Relaxed structures from a DFT study of interstitial O near the interface of amorphous Al2O3 on amorphous InGaZnO4

They can include metastable forms and reference structures, such as a clean host or a free molecule. Learned potentials proposed many of the starting structures, and made any amorphous part.

A periodic cell (Al52Ga20In20O159Zn20, charge +1, net moment 1 μB), relaxed in r2SCAN:
271
Lattice="11 0 0 0 11 0 0 0 25.6374" pbc="T T T"
O 7.573 9.486 0.234
Ga 8.305 3.762 0.318
O 0.284 9.925 0.255
In 2.578 3.951 0.508
Zn 6.953 0.261 0.684
Zn 3.556 0.543 0.687
O 5.708 7.193 0.674
Ga 5.697 5.305 1.084
O 8.973 5.337 1.105
In 3.58 7.513 1.09
In 9.414 9.095 1.052
O 5.854 3.236 1.183
In 10.954 6.148 1.176
O 1.395 7.726 1.154
O 3.843 5.386 1.338
O 9.096 2.667 1.606
Zn 10.998 2.905 1.648
O 3.349 9.826 1.62
O 3.103 2.202 1.662
O 0.426 0.982 1.752
Zn 1.471 9.65 1.85
O 0.942 4.482 2.195
O 5.838 0.294 2.368
O 9.652 7.557 2.543
O 8.801 10.617 2.453
Ga 5.796 2.128 2.58
O 6.395 5.557 2.876
Zn 8.452 5.83 2.957
Ga 10.374 0.311 3.083
O 4.29 7.7 3.105
Ga 2.849 2.019 3.454
Zn 8.861 2.887 3.5
O 0.41 9.743 3.51
In 4.269 9.882 3.513
O 1.043 6.714 3.749
O 7.161 2.116 3.834
O 4.6 2.692 3.91
Zn 4.984 4.702 3.971
Ga 1.342 4.87 3.99
Ga 10.737 7.999 3.979
In 7.37 10.921 4.105
O 2.925 0.374 4.225
O 9.381 4.556 4.249
Zn 2.865 7.125 4.277
In 6.028 7.322 4.295
O 1.641 3.009 4.37
O 10.114 1.478 4.483
O 6.025 9.386 4.475
O 3.214 5.195 4.599
O 7.935 6.894 4.977
Zn 1.597 10.186 5.061
O 2.955 8.831 5.151
O 8.767 10.051 5.435
Ga 5.75 2.437 5.492
O 6.18 4.252 5.547
Zn 0.157 2.939 5.668
O 10.669 8.156 5.788
O 6.594 0.894 5.93
O 0.874 4.897 5.933
In 8.293 4.988 5.94
O 5.078 6.82 6.148
In 9.767 0.533 6.44
In 2.821 4.07 6.417
O 4.187 2.374 6.624
In 8.663 8.232 6.556
Zn 0.304 6.543 6.715
O 0.809 10.744 6.754
In 3.871 8.274 6.949
O 9.775 2.608 7.045
Zn 2.787 0.916 7.08
O 1.554 2.511 7.182
O 9.421 6.299 7.328
O 4.161 10.378 7.323
Zn 5.71 5.379 7.356
O 1.732 7.679 7.62
In 6.357 10.817 7.647
O 7.038 8.816 7.745
O 7.482 4.423 7.796
Ga 0.779 9.283 7.909
O 8.451 0.402 8.103
O 4.03 4.54 8.117
In 8.119 2.542 8.502
O 6.107 1.854 8.65
Ga 4.434 2.667 8.566
O 10.12 9.029 8.719
In 0.272 3.007 8.778
Zn 8.67 5.518 8.975
O 3.349 1.127 9.116
O 4.213 8.286 9.057
Ga 3.886 10.176 9.236
O 5.961 6.08 9.29
O 1.953 9.735 9.354
O 10.968 1.135 9.637
Zn 2.159 7.607 9.588
In 6.342 8.133 9.592
O 9.485 3.802 9.653
O 5.718 10.348 9.834
In 9.399 10.855 9.916
O 1.695 3.855 10.03
Zn 1.681 0.503 10.115
Ga 4.526 5.254 10.101
O 8.303 7.081 10.138
Ga 9.973 7.911 10.329
O 4.543 3.386 10.368
O 0.428 6.845 10.383
Zn 6.161 1.241 10.543
O 8.11 1.446 10.546
O 3.117 6.383 10.706
Ga 2.93 2.986 11.2
O 9.853 9.443 11.395
In 1.163 5.251 11.579
Zn 7.223 5.932 11.575
O 2.273 1.364 11.711
In 9.195 2.771 11.686
O 3.446 9.347 11.745
O 5.305 5.808 11.884
Ga 4.239 7.445 11.867
O 5.941 8.386 11.967
O 5.249 1.219 12.203
O 0.016 3.398 12.337
O 8.123 4.434 12.318
Zn 5.059 10.318 12.282
O 2.786 4.191 12.567
O 8.598 7.048 12.693
O 10.198 0.826 12.758
Ga 0.946 1.476 12.944
Ga 10.558 9.909 13.107
O 0.674 8.34 13.349
Ga 2.421 9.089 13.282
Zn 4.334 4.87 13.415
O 0.431 5.591 13.535
O 3.401 7.375 13.474
O 8.35 8.027 13.54
Ga 5.945 2.017 13.668
O 7.814 2.144 13.709
Ga 6.501 8.434 13.786
O 1.375 10.72 13.791
O 5.894 3.831 13.966
Al 7.752 4.062 14.012
Al 0.058 3.975 14.131
O 6.167 10.203 14.059
O 0.954 2.464 14.418
Al 0.598 6.995 14.518
O 9.559 10.06 14.642
O 9.407 3.744 14.85
In 9.271 1.145 14.897
O 7.473 5.603 14.991
O 3.112 9.271 15.063
O 4.134 5.685 15.334
Al 3.638 7.505 15.319
O 5.708 7.606 15.263
O 5.301 1.472 15.355
O 10.199 7.223 15.549
O 1.955 6.753 15.588
Al 1.892 10.437 15.591
Al 6.134 10.939 15.674
O 3.062 3.406 15.844
Al 5.836 5.694 15.825
O 0.647 4.281 16.029
Al 8.642 6.495 16.049
Al 9.844 8.958 15.988
Al 1.419 2.519 16.133
Al 2.441 5.065 16.059
O 7.766 0.33 16.237
O 2.23 0.97 16.293
O 8.204 8.262 16.348
Al 4.591 2.768 16.42
O 0.485 9.623 16.366
O 10.53 1.887 16.538
Al 9.809 3.585 16.7
O 5.758 4.103 16.762
O 5.518 9.742 16.801
Al 6.542 8.24 16.952
O 8.922 5.145 17.181
O 8.074 2.8 17.261
O 3.905 7.664 17.273
O 6.668 6.401 17.357
Al 7.282 4.317 17.636
O 2.732 10.162 17.729
Al 7.871 1.144 17.807
O 2.483 5.235 17.829
O 4.29 1.927 17.928
Al 4.182 9.298 17.864
O 1.546 2.592 18.058
Al 0.985 9.584 18.092
Al 2.629 1.031 18.154
Al 2.726 6.876 18.364
O 10.323 3.531 18.515
Al 10.872 1.793 18.645
O 1.371 7.946 18.576
O 10.203 9.105 18.601
O 6.462 0.524 18.667
Al 1.159 4.314 18.675
O 6.752 8.504 18.725
O 0.867 0.22 18.827
O 9.307 0.815 18.773
O 0.121 5.754 18.927
Al 9.461 5.055 19.248
Al 7.208 6.788 19.159
O 7.473 4.745 19.34
O 8.944 6.837 19.339
Al 10.696 7.451 19.301
Al 5.102 1.512 19.489
O 4.552 9.333 19.647
Al 9.473 10.307 19.68
Al 6.374 9.968 19.817
O 3.331 0.89 19.901
O 3.467 6.731 19.959
O 0.45 1.933 20.447
O 1.898 4.242 20.357
O 5.951 6.389 20.355
O 5.986 2.803 20.462
O 7.986 10.181 20.532
Al 0.972 0.214 20.727
Al 6.152 4.625 20.804
Al 4.847 7.762 20.763
O 5.556 0.352 20.9
O 2.057 9.765 20.86
O 9.77 4.712 20.97
O 0.099 7.487 21.032
Al 3.751 10.47 20.965
Al 2.955 5.478 21.086
O 10.439 10.395 21.106
Al 1.305 3 21.492
O 6.204 8.775 21.477
O 4.386 4.58 21.655
Al 6.597 1.658 21.833
Al 0.058 5.79 21.838
Al 1.658 8.185 21.792
O 3.612 8.253 22.02
O 1.829 6.291 22.172
Al 7.592 9.617 22.16
O 8.263 2.345 22.265
O 7.188 4.862 22.314
Al 8.867 4.195 22.411
O 1.002 0.494 22.543
O 2.703 2.463 22.512
O 0.455 3.989 22.651
O 3.865 10.932 22.778
Al 4.149 3.376 22.934
Al 10.611 10.258 22.889
O 6.986 0.106 23.025
O 9.065 9.086 23.011
O 5.613 2.401 23.142
O 9.79 5.942 23.118
Al 2.474 0.864 23.321
O 0.774 8.878 23.294
O 5.027 6.448 23.618
Al 4.145 7.918 23.649
Al 6.582 5.768 23.721
Al 9.283 7.469 23.78
Al 5.349 10.835 23.759
Al 8.708 1.728 23.885
O 10.006 0.542 24.207
O 9.322 3.545 24.217
O 7.582 7.173 24.208
Al 0.108 3.95 24.343
O 5.36 9.129 24.267
O 4.066 3.485 24.702
O 2.832 8.056 24.785
O 2.153 0.542 24.982
Al 5.719 2.651 25.033
Al 1.05 8.406 25.028
O 6.701 4.615 25.107
O 5.202 0.817 25.248
O 7.507 1.961 25.193
O 1.003 5.164 25.23
O 10.275 7.673 25.244
Al 6.559 8.227 25.216
O 0.601 2.592 25.357
Al 0.45 0.758 25.517

A periodic cell (Al52Ga20In20O159Zn20), relaxed in r2SCAN:
271
Lattice="11 0 0 0 11 0 0 0 25.6374" pbc="T T T"
O 7.59 9.487 0.223
O 0.299 9.929 0.233
Ga 8.309 3.764 0.32
In 2.582 3.962 0.495
Zn 6.978 0.265 0.688
Zn 3.571 0.56 0.685
O 5.722 7.187 0.658
Ga 5.707 5.307 1.091
O 8.982 5.346 1.084
In 3.593 7.52 1.084
O 1.407 7.734 1.131
In 9.432 9.104 1.054
O 5.875 3.245 1.183
In 10.968 6.153 1.175
O 3.852 5.394 1.32
O 3.102 2.223 1.636
O 9.092 2.685 1.624
Zn 10.998 2.9 1.641
O 3.383 9.815 1.577
O 0.425 0.981 1.74
Zn 1.502 9.668 1.822
O 0.946 4.475 2.182
O 5.866 0.321 2.352
O 8.822 10.629 2.44
O 9.665 7.551 2.531
Ga 5.851 2.148 2.595
O 6.414 5.566 2.882
Zn 8.461 5.828 2.944
Ga 10.391 0.315 3.098
O 4.319 7.7 3.094
Ga 2.879 2.042 3.432
Zn 8.902 2.895 3.538
O 0.435 9.739 3.471
In 4.329 9.882 3.469
O 1.089 6.72 3.684
O 7.2 2.126 3.857
O 4.623 2.715 3.893
Zn 5.016 4.718 4.003
Ga 1.361 4.878 3.975
Ga 10.772 7.989 3.953
O 2.97 0.364 4.112
In 7.406 10.944 4.125
O 9.368 4.595 4.254
Zn 2.899 7.136 4.286
In 6.059 7.333 4.327
O 1.665 3.012 4.365
O 6.083 9.383 4.407
O 10.142 1.481 4.499
O 3.229 5.203 4.589
O 7.959 6.95 5.045
Zn 1.668 10.19 4.978
O 3.005 8.829 5.168
O 8.816 10.092 5.421
Ga 5.717 2.438 5.512
O 6.185 4.245 5.581
Zn 0.176 2.926 5.675
O 10.732 8.156 5.744
O 6.447 0.83 5.876
O 0.866 4.922 5.891
In 8.333 5.063 5.974
O 5.061 6.832 6.149
In 2.811 4.1 6.412
In 9.837 0.488 6.525
O 4.141 2.381 6.617
In 8.752 8.33 6.643
Zn 0.32 6.558 6.719
O 0.989 10.836 6.667
In 3.865 8.269 7.006
Zn 2.743 0.931 7.098
O 9.797 2.608 7.056
O 1.544 2.583 7.207
Zn 5.716 5.395 7.357
O 9.464 6.36 7.387
O 4.142 10.379 7.361
O 1.719 7.683 7.662
In 6.308 10.847 7.663
O 7.522 4.506 7.818
O 7.058 8.858 7.816
Ga 0.819 9.337 7.798
O 8.342 0.525 8.047
O 4.01 4.558 8.108
O 10.045 9.44 8.188
In 8.103 2.607 8.5
O 6.076 1.919 8.633
Ga 4.39 2.689 8.564
In 0.249 3.041 8.787
Zn 8.708 5.606 9.04
O 3.302 1.151 9.129
O 4.201 8.318 9.113
O 5.905 6.122 9.239
O 1.896 9.743 9.337
Ga 3.851 10.194 9.27
O 10.916 1.171 9.633
In 6.328 8.143 9.635
O 9.473 3.84 9.679
Zn 1.982 7.664 9.674
In 9.376 10.809 9.761
O 5.678 10.414 9.863
O 1.692 3.85 10.04
Zn 1.612 0.502 10.111
Ga 4.493 5.289 10.071
O 8.245 7.041 10.339
O 4.527 3.415 10.363
Zn 6.161 1.292 10.531
O 8.112 1.433 10.535
O 0.301 6.838 10.541
O 3.054 6.409 10.685
Ga 2.932 2.959 11.194
Ga 9.804 7.674 11.167
O 10.014 9.532 11.276
In 1.188 5.224 11.595
O 2.238 1.35 11.706
In 9.189 2.76 11.671
O 3.402 9.382 11.718
Zn 7.217 5.954 11.759
Ga 4.2 7.483 11.822
O 5.271 5.843 11.858
O 5.886 8.446 11.914
O 5.23 1.217 12.196
Zn 5.096 10.311 12.199
O 0.011 3.369 12.349
O 8.157 4.432 12.382
O 2.794 4.159 12.57
O 10.165 0.842 12.833
Ga 0.922 1.491 12.947
O 9.326 7.617 12.992
Ga 10.535 9.909 13.087
O 7.951 7.218 13.26
O 0.702 8.345 13.327
Ga 2.426 9.117 13.273
Zn 4.335 4.885 13.386
O 3.406 7.397 13.452
O 0.456 5.561 13.552
Ga 5.912 2.002 13.668
Ga 6.588 8.396 13.74
O 7.778 2.118 13.758
O 1.347 10.725 13.797
O 5.867 3.814 13.945
O 6.251 10.157 14.04
Al 0.054 3.956 14.14
Al 7.743 4.001 14.05
O 0.979 2.469 14.428
Al 0.577 6.996 14.494
O 9.489 9.98 14.598
In 9.267 1.102 14.897
O 9.417 3.716 14.865
O 7.445 5.449 15.123
O 3.101 9.276 15.062
O 5.719 7.571 15.234
O 4.11 5.672 15.319
Al 3.634 7.5 15.288
O 5.293 1.43 15.357
O 1.947 6.753 15.566
O 10.219 7.191 15.588
Al 1.866 10.434 15.576
Al 6.159 10.902 15.649
Al 5.795 5.66 15.849
O 3.054 3.393 15.859
Al 2.428 5.059 16.047
Al 8.655 6.445 16.015
Al 9.821 8.921 15.966
Al 1.418 2.509 16.143
O 0.64 4.266 16.055
O 7.779 0.301 16.251
O 2.219 0.953 16.302
O 8.183 8.201 16.308
Al 4.574 2.73 16.425
O 0.449 9.63 16.353
O 10.526 1.864 16.544
Al 9.805 3.567 16.706
O 5.711 4.07 16.795
O 5.518 9.72 16.779
Al 6.523 8.199 16.923
O 8.937 5.143 17.213
O 8.062 2.799 17.25
O 3.902 7.657 17.256
O 6.616 6.371 17.386
Al 7.267 4.327 17.613
O 2.719 10.143 17.737
Al 7.866 1.144 17.806
O 2.475 5.233 17.82
Al 4.18 9.291 17.844
O 4.274 1.885 17.932
O 1.543 2.576 18.065
Al 0.966 9.572 18.078
Al 2.616 1.007 18.159
Al 2.719 6.874 18.347
O 10.321 3.515 18.518
Al 10.869 1.782 18.645
O 1.355 7.934 18.557
O 10.191 9.097 18.602
O 6.458 0.515 18.663
Al 1.152 4.306 18.66
O 6.755 8.497 18.7
O 0.856 0.205 18.826
O 9.298 0.817 18.78
O 0.116 5.742 18.937
Al 9.449 5.045 19.234
Al 7.199 6.782 19.15
O 7.465 4.726 19.333
O 8.933 6.828 19.347
Al 10.683 7.441 19.295
Al 5.093 1.493 19.49
O 4.554 9.323 19.631
Al 9.473 10.305 19.678
Al 6.376 9.954 19.799
O 3.313 0.872 19.915
O 3.463 6.729 19.944
O 1.902 4.232 20.343
O 5.948 6.38 20.35
O 0.452 1.921 20.449
O 5.979 2.787 20.458
O 7.983 10.173 20.524
Al 0.978 0.204 20.723
Al 4.848 7.753 20.748
Al 6.155 4.613 20.787
O 5.552 0.335 20.894
O 2.052 9.747 20.852
O 9.764 4.702 20.962
O 0.094 7.482 21.024
Al 3.75 10.444 20.966
Al 2.957 5.47 21.066
O 10.438 10.395 21.104
Al 1.312 2.995 21.483
O 6.208 8.762 21.462
O 4.386 4.572 21.64
Al 6.596 1.645 21.826
Al 0.056 5.782 21.822
Al 1.655 8.174 21.781
O 3.62 8.257 22.006
O 1.832 6.286 22.153
Al 7.59 9.608 22.15
O 8.262 2.336 22.256
O 7.186 4.854 22.303
Al 8.862 4.186 22.401
O 1.014 0.479 22.54
O 2.708 2.459 22.506
O 0.465 3.989 22.64
O 3.869 10.922 22.778
Al 4.156 3.373 22.926
Al 10.614 10.253 22.885
O 6.986 0.098 23.014
O 9.066 9.082 23.003
O 5.619 2.397 23.135
O 9.798 5.939 23.11
Al 2.482 0.861 23.317
O 0.773 8.867 23.282
O 5.03 6.443 23.594
Al 4.157 7.917 23.635
Al 6.584 5.765 23.712
Al 9.29 7.466 23.774
Al 5.354 10.833 23.76
Al 8.716 1.731 23.878
O 10.009 0.541 24.194
O 9.322 3.546 24.201
O 7.588 7.169 24.194
Al 0.107 3.958 24.331
O 5.374 9.124 24.258
O 4.076 3.489 24.692
O 2.842 8.051 24.766
O 2.163 0.557 24.979
Al 5.729 2.656 25.029
Al 1.059 8.403 25.016
O 6.706 4.611 25.095
O 5.214 0.822 25.24
O 7.519 1.961 25.189
O 1.007 5.168 25.216
O 10.28 7.676 25.237
Al 6.575 8.228 25.21
O 0.589 2.596 25.343
Al 0.456 0.763 25.509

A periodic cell (Al52Ga20In20O159Zn20), relaxed in r2SCAN:
271
Lattice="11 0 0 0 11 0 0 0 25.6374" pbc="T T T"
O 7.59 9.49 0.221
O 0.299 9.93 0.236
Ga 8.307 3.767 0.323
In 2.58 3.954 0.501
Zn 6.977 0.269 0.682
Zn 3.574 0.55 0.679
O 5.717 7.19 0.66
Ga 5.704 5.307 1.091
O 8.98 5.344 1.095
In 3.587 7.514 1.084
O 1.403 7.732 1.134
In 9.43 9.103 1.053
O 5.871 3.24 1.183
In 10.967 6.151 1.182
O 3.849 5.39 1.319
O 3.104 2.21 1.636
O 9.089 2.674 1.615
Zn 10.992 2.895 1.643
O 3.381 9.809 1.574
O 0.427 0.978 1.744
Zn 1.501 9.664 1.826
O 0.948 4.464 2.182
O 5.861 0.309 2.343
O 8.823 10.625 2.44
O 9.664 7.551 2.53
Ga 5.841 2.136 2.589
O 6.403 5.555 2.882
Zn 8.455 5.832 2.957
Ga 10.394 0.304 3.1
O 4.304 7.69 3.097
Ga 2.87 2.018 3.43
Zn 8.894 2.875 3.528
O 0.436 9.73 3.476
In 4.322 9.868 3.467
O 1.075 6.702 3.689
O 7.191 2.111 3.851
O 4.614 2.692 3.893
Zn 5.001 4.701 3.992
Ga 1.351 4.856 3.977
Ga 10.768 7.983 3.956
O 2.959 0.341 4.118
In 7.405 10.927 4.121
O 9.369 4.57 4.245
Zn 2.888 7.115 4.288
In 6.044 7.32 4.331
O 1.658 2.986 4.365
O 6.076 9.372 4.402
O 10.131 1.463 4.501
O 3.217 5.179 4.585
O 7.954 6.921 5.013
Zn 1.663 10.167 4.996
O 2.995 8.803 5.181
O 8.816 10.06 5.412
Ga 5.71 2.415 5.507
O 6.168 4.226 5.57
Zn 0.164 2.897 5.676
O 10.733 8.143 5.75
O 6.459 0.818 5.878
O 0.86 4.887 5.89
In 8.309 5.028 5.95
O 5.047 6.801 6.146
In 2.803 4.056 6.401
In 9.825 0.455 6.526
O 4.142 2.344 6.621
In 8.745 8.294 6.636
Zn 0.32 6.53 6.704
O 0.969 10.796 6.688
In 3.853 8.234 7.017
Zn 2.742 0.891 7.114
O 9.796 2.557 7.064
O 1.541 2.537 7.207
O 9.459 6.311 7.336
Zn 5.7 5.353 7.351
O 4.127 10.345 7.377
O 1.704 7.647 7.679
O 7.016 8.819 7.745
In 6.297 10.815 7.654
O 7.513 4.448 7.797
Ga 0.802 9.3 7.819
O 8.341 0.465 8.056
O 3.987 4.522 8.099
O 10.031 9.365 8.233
In 8.097 2.551 8.499
O 6.067 1.876 8.645
Ga 4.386 2.658 8.571
In 0.247 2.978 8.794
Zn 8.726 5.542 8.985
O 3.303 1.112 9.145
O 4.199 8.28 9.121
O 5.872 6.079 9.226
Ga 3.853 10.15 9.296
O 1.884 9.7 9.363
In 6.33 8.106 9.584
O 10.906 1.103 9.651
O 9.472 3.789 9.663
Zn 1.934 7.629 9.694
In 9.363 10.736 9.791
O 5.694 10.356 9.861
O 1.677 3.82 10.045
Zn 1.619 0.472 10.122
Ga 4.453 5.273 10.06
O 8.219 7.034 10.156
O 4.51 3.403 10.358
Zn 6.167 1.23 10.535
O 8.114 1.372 10.534
O 0.248 6.813 10.578
O 3.031 6.397 10.701
Ga 2.928 2.944 11.199
Ga 9.706 7.593 11.182
O 9.851 9.434 11.384
In 1.17 5.202 11.6
Zn 7.209 5.928 11.643
O 2.232 1.339 11.712
In 9.183 2.711 11.666
O 3.432 9.373 11.726
O 5.264 5.824 11.845
Ga 4.213 7.468 11.839
O 5.934 8.381 11.965
O 5.226 1.219 12.191
O 8.08 4.365 12.288
Zn 5.098 10.299 12.267
O 10.987 3.385 12.354
O 2.785 4.143 12.577
O 8.731 6.952 12.706
O 10.165 0.838 12.799
Ga 0.92 1.481 12.953
Ga 10.485 9.929 13.128
O 0.631 8.352 13.334
Ga 2.394 9.113 13.26
Zn 4.33 4.875 13.381
O 3.358 7.393 13.445
O 0.458 5.579 13.563
O 8.441 8.113 13.558
Ga 5.919 2.017 13.654
O 7.785 2.135 13.734
Ga 6.632 8.438 13.753
O 1.353 10.725 13.793
O 5.874 3.832 13.954
Al 7.739 4.044 13.996
O 6.193 10.198 14.046
Al 0.046 3.97 14.138
O 0.946 2.465 14.432
Al 0.606 7.006 14.514
O 9.569 10.098 14.709
In 9.257 1.173 14.921
O 9.398 3.734 14.853
O 7.468 5.589 14.975
O 3.11 9.29 15.042
O 5.733 7.615 15.23
O 5.279 1.467 15.345
O 4.13 5.702 15.304
Al 3.647 7.526 15.283
O 1.964 6.775 15.588
O 10.235 7.233 15.571
Al 1.886 10.451 15.573
Al 6.136 10.94 15.651
O 3.057 3.418 15.845
Al 5.831 5.708 15.797
O 0.64 4.289 16.044
Al 2.443 5.082 16.047
Al 8.662 6.507 15.977
Al 9.855 8.957 16.018
Al 1.418 2.532 16.141
O 7.749 0.357 16.247
O 2.224 0.976 16.298
Al 4.589 2.774 16.408
O 8.219 8.248 16.379
O 0.508 9.621 16.372
O 10.529 1.904 16.563
Al 9.806 3.607 16.705
O 5.753 4.109 16.739
O 5.526 9.748 16.788
Al 6.541 8.233 16.929
O 8.92 5.176 17.158
O 8.07 2.828 17.27
O 3.912 7.681 17.257
O 6.635 6.394 17.357
Al 7.275 4.359 17.611
O 2.749 10.18 17.747
Al 7.861 1.17 17.81
O 2.485 5.251 17.82
O 4.291 1.941 17.925
Al 4.197 9.309 17.855
O 1.549 2.605 18.062
Al 1.004 9.596 18.092
Al 2.633 1.043 18.153
Al 2.734 6.893 18.348
O 10.321 3.552 18.517
Al 10.868 1.808 18.631
O 1.379 7.959 18.581
O 10.207 9.119 18.588
O 6.458 0.535 18.67
Al 1.156 4.332 18.661
O 6.74 8.51 18.712
O 0.866 0.232 18.825
O 9.3 0.833 18.774
O 0.118 5.771 18.919
Al 7.205 6.799 19.144
Al 9.456 5.073 19.242
O 7.476 4.76 19.326
O 8.941 6.854 19.346
Al 10.694 7.465 19.293
Al 5.103 1.525 19.486
O 4.556 9.346 19.645
Al 9.478 10.32 19.669
Al 6.377 9.976 19.807
O 3.332 0.908 19.904
O 3.475 6.741 19.945
O 1.897 4.257 20.346
O 0.448 1.945 20.443
O 5.957 6.399 20.351
O 5.994 2.813 20.456
O 7.99 10.182 20.52
Al 0.973 0.228 20.721
Al 6.161 4.636 20.793
Al 4.853 7.773 20.753
O 5.559 0.363 20.898
O 2.06 9.778 20.853
O 9.773 4.723 20.963
O 0.102 7.499 21.024
Al 3.755 10.481 20.959
Al 2.961 5.489 21.07
O 10.441 10.407 21.099
Al 1.31 3.014 21.482
O 6.208 8.784 21.471
O 4.389 4.586 21.641
Al 6.602 1.666 21.827
Al 0.062 5.801 21.828
Al 1.663 8.195 21.782
O 3.617 8.262 22.009
Al 7.598 9.623 22.15
O 1.834 6.301 22.158
O 8.27 2.352 22.256
O 7.194 4.869 22.306
Al 8.873 4.205 22.405
O 1.009 0.501 22.537
O 2.708 2.474 22.503
O 0.461 4 22.645
O 3.87 10.939 22.773
Al 4.155 3.386 22.926
Al 10.617 10.265 22.883
O 6.992 0.112 23.015
O 9.07 9.091 23.001
O 5.622 2.415 23.133
O 9.796 5.952 23.109
Al 2.48 0.875 23.315
O 0.779 8.884 23.283
O 5.032 6.45 23.597
Al 4.154 7.921 23.638
Al 6.586 5.772 23.717
Al 9.287 7.477 23.776
Al 5.356 10.838 23.752
Al 8.718 1.739 23.878
O 10.01 0.547 24.196
O 9.325 3.555 24.207
O 7.587 7.178 24.198
Al 0.11 3.958 24.337
O 5.369 9.132 24.259
O 4.072 3.492 24.693
O 2.838 8.05 24.767
O 2.163 0.556 24.975
Al 5.727 2.66 25.028
Al 1.057 8.406 25.017
O 6.704 4.617 25.099
O 5.214 0.826 25.233
O 7.517 1.967 25.185
O 1.006 5.169 25.223
O 10.281 7.679 25.235
Al 6.569 8.233 25.212
O 0.595 2.595 25.346
Al 0.458 0.761 25.512
